Relaxed structures from a DFT study of one Pd atom on free-standing pristine monolayer 1H-TaS2

They can include metastable forms and reference structures, such as a clean host or a free molecule. Learned potentials proposed many of the starting structures, and made any amorphous part.

A slab (PdS32Ta16), relaxed in rev-vdW-DF2:
49
Lattice="13.3021 0 0 -6.6511 11.52 0 0 0 17" pbc="T T F"
S 4.993 0.964 6.284
S 8.313 0.974 6.306
S 11.629 0.966 6.291
S -0.002 3.842 6.34
S 3.318 3.841 6.336
S 6.659 3.836 6.308
S 9.965 3.834 6.305
S -1.662 6.724 6.333
S 1.655 6.723 6.329
S 4.983 6.726 6.337
S 8.313 6.714 6.285
S -0.004 9.598 6.332
S 3.323 9.601 6.339
S 1.66 0.972 6.363
S -3.311 9.592 6.362
S 6.639 9.597 6.363
Ta -0.057 1.898 7.895
Ta 3.388 1.897 7.892
Ta 6.646 1.917 7.879
Ta 9.977 1.921 7.881
Ta -1.716 4.782 7.885
Ta 1.662 4.799 7.892
Ta 5.028 4.775 7.883
Ta 8.315 4.805 7.879
Ta -3.376 7.638 7.893
Ta 6.702 7.64 7.891
Ta -0.009 7.688 7.893
Ta 3.324 7.682 7.892
Ta -4.981 10.556 7.89
Ta -1.651 10.625 7.894
Ta 1.651 10.614 7.884
Ta 4.98 10.62 7.895
S 1.662 1.052 9.444
S -0.015 3.853 9.44
S 3.331 3.851 9.441
S -1.66 6.708 9.446
S 4.981 6.709 9.44
S -3.242 9.552 9.449
S 0.011 9.605 9.448
S 3.307 9.607 9.44
S 6.57 9.555 9.445
S 5.007 0.974 9.491
S 8.312 0.978 9.457
S 11.614 0.974 9.489
S 6.662 3.834 9.452
S 9.96 3.833 9.458
S 1.656 6.723 9.458
S 8.312 6.697 9.49
Pd -4.986 10.559 10.716

A slab (PdS32Ta16), relaxed in rev-vdW-DF2:
49
Lattice="13.3021 0 0 -6.6511 11.52 0 0 0 17" pbc="T T F"
S 5.011 0.945 5.914
S 11.613 0.944 5.915
S 0 3.87 5.916
S 3.321 3.869 5.916
S 6.661 3.85 5.904
S 9.956 3.851 5.91
S 1.659 6.721 5.931
S 8.31 6.705 5.905
S -3.301 9.587 5.914
S -0.004 9.602 5.933
S 3.322 9.603 5.931
S 6.623 9.589 5.916
S 1.66 0.961 5.977
S 8.31 0.957 5.962
S -1.662 6.724 5.963
S 4.979 6.725 5.959
Ta -0.083 1.967 7.463
Ta 3.406 1.964 7.462
Ta 6.634 1.974 7.496
Ta 9.994 1.973 7.498
Ta -1.701 4.756 7.498
Ta 1.664 4.796 7.496
Ta 5.025 4.765 7.496
Ta 8.303 4.805 7.496
Ta -3.382 7.667 7.497
Ta 0.017 7.692 7.502
Ta 3.305 7.692 7.501
Ta 6.699 7.665 7.496
Ta -4.987 10.467 7.463
Ta 1.661 10.539 7.502
Ta -1.672 10.565 7.497
Ta 4.991 10.56 7.496
S 1.663 0.96 8.917
S 8.31 0.963 9.037
S -1.667 6.721 9.037
S 4.983 6.722 9.038
S 4.997 0.949 9.062
S 11.628 0.948 9.062
S 6.66 3.85 9.088
S 0.005 3.855 9.061
S 3.317 3.855 9.06
S 9.956 3.851 9.085
S 1.659 6.713 9.071
S 8.309 6.706 9.088
S -3.311 9.598 9.063
S -0.011 9.606 9.071
S 3.329 9.606 9.071
S 6.634 9.599 9.06
Pd 1.697 0.955 11.095

A slab (PdS32Ta16), relaxed in rev-vdW-DF2:
49
Lattice="13.3021 0 0 -6.6511 11.52 0 0 0 17" pbc="T T F"
S 8.338 1.23 6.138
S -0.12 9.431 6.227
S 1.708 1 6.414
S 4.994 1.002 6.395
S 11.692 1.031 6.37
S 10.047 3.929 6.365
S 6.633 3.968 6.446
S -1.586 6.685 6.435
S 6.821 9.526 6.414
S -3.261 9.596 6.396
S 0.085 3.9 6.45
S 3.353 3.924 6.508
S 8.354 6.739 6.452
S 1.829 6.813 6.714
S 4.906 6.853 6.734
S 3.355 9.609 7.33
Ta 1.302 10.851 7.419
Ta 0.041 1.966 7.941
Ta 6.647 2.01 7.943
Ta 9.99 2.076 7.887
Ta -1.634 10.595 7.946
Pd 5.534 10.774 7.917
Ta 3.378 1.965 8.008
Ta -1.616 4.796 8.018
Ta 8.381 4.77 7.997
Ta -3.23 7.658 7.99
Ta -0.019 7.662 8.045
Ta -4.876 10.557 7.957
Ta 1.699 4.769 8.119
Ta 5.007 4.789 8.116
Ta 6.782 7.63 8.081
Ta 3.342 7.533 8.631
S 8.314 0.937 9.408
S 0.171 9.667 9.411
S 1.665 0.96 9.518
S 5.025 0.961 9.53
S -3.243 9.602 9.541
Ta 3.252 10.658 9.488
S 11.55 0.895 9.591
S -0.011 3.776 9.606
S 6.726 3.823 9.592
S 10.02 3.797 9.581
S -1.638 6.696 9.605
S 8.438 6.697 9.593
S 6.782 9.568 9.559
S 3.358 3.796 9.658
S 1.483 6.618 9.806
S 5.225 6.621 9.812
S 3.413 8.88 10.862

A slab (PdS32Ta16), relaxed in rev-vdW-DF2:
49
Lattice="13.3021 0 0 -6.6511 11.52 0 0 0 17" pbc="T T F"
S 4.985 6.722 6.431
S 3.325 3.809 6.498
S 6.638 3.811 6.497
S 1.637 6.741 6.5
S 8.333 6.745 6.497
S 3.294 9.612 6.499
S 6.678 9.617 6.498
S 1.638 0.974 6.614
S 4.985 0.953 6.558
S 8.333 0.978 6.628
S 11.638 0.98 6.65
S -0.018 3.831 6.649
S -1.668 6.694 6.628
S -3.321 9.606 6.557
S -0.013 9.608 6.573
S 9.997 3.828 6.661
Ta 4.98 4.863 8.043
Ta 3.372 7.653 8.046
Ta 6.592 7.656 8.043
Ta 3.332 1.945 8.125
Ta 6.633 1.948 8.126
Ta 1.765 4.856 8.072
Ta 8.206 4.862 8.063
Ta -3.359 7.682 8.126
Ta 0.037 7.665 8.131
Ta 4.99 10.443 8.071
Ta -5.006 10.543 8.125
Ta 1.694 10.536 8.132
Ta -1.671 10.565 8.126
Ta 0.008 1.916 8.237
Ta 9.991 1.91 8.249
Ta -1.647 4.793 8.249
S 6.595 3.869 9.649
S 8.261 6.754 9.649
S 11.65 0.737 9.731
S 1.704 0.936 9.723
S 8.264 0.941 9.72
S 4.985 0.96 9.69
S 0.198 3.942 9.732
S 3.374 3.863 9.654
S 9.774 3.957 9.716
S 4.988 6.72 9.65
S -1.671 6.772 9.72
S 1.712 6.751 9.66
S 3.323 9.542 9.66
S 6.656 9.547 9.653
S -3.328 9.603 9.69
S -0.009 9.605 9.683
Pd 11.621 2.89 10.569

A slab (PdS32Ta16), relaxed in rev-vdW-DF2:
49
Lattice="13.3021 0 0 -6.6511 11.52 0 0 0 17" pbc="T T F"
S 6.618 3.824 6.432
S 4.957 0.911 6.499
S 8.272 0.913 6.499
S 3.27 3.844 6.501
S 9.966 3.848 6.5
S 4.927 6.713 6.501
S 8.311 6.718 6.499
S -0.035 3.797 6.63
S -1.688 6.707 6.561
S 1.62 6.709 6.576
S -3.381 9.596 6.615
S -0.033 9.575 6.56
S 3.315 9.599 6.628
S 1.614 0.932 6.653
S 11.631 0.93 6.664
S 6.62 9.602 6.653
Ta 6.612 1.966 8.044
Ta 5.005 4.755 8.048
Ta 8.224 4.758 8.044
Ta 3.397 1.96 8.073
Ta 9.84 1.964 8.065
Ta -1.724 4.782 8.129
Ta 1.669 4.765 8.135
Ta 6.622 7.546 8.073
Ta -3.375 7.645 8.126
Ta 3.328 7.639 8.133
Ta -0.037 7.666 8.129
Ta -1.688 10.567 8.126
Ta 1.617 10.568 8.127
Ta -5.011 10.537 8.241
Ta -0.014 1.897 8.252
Ta 4.97 10.531 8.251
S 8.227 0.971 9.65
S 1.833 1.044 9.735
S 5.007 0.965 9.654
S 11.407 1.058 9.718
S 6.621 3.822 9.652
S -0.038 3.875 9.725
S 3.346 3.853 9.663
S 9.893 3.856 9.651
S 4.956 6.644 9.661
S 8.288 6.649 9.655
S -1.695 6.704 9.692
S 1.625 6.707 9.685
S 6.631 9.358 9.735
S -3.314 9.558 9.725
S -0.033 9.583 9.691
S 3.246 9.562 9.723
Pd 6.604 11.513 10.568
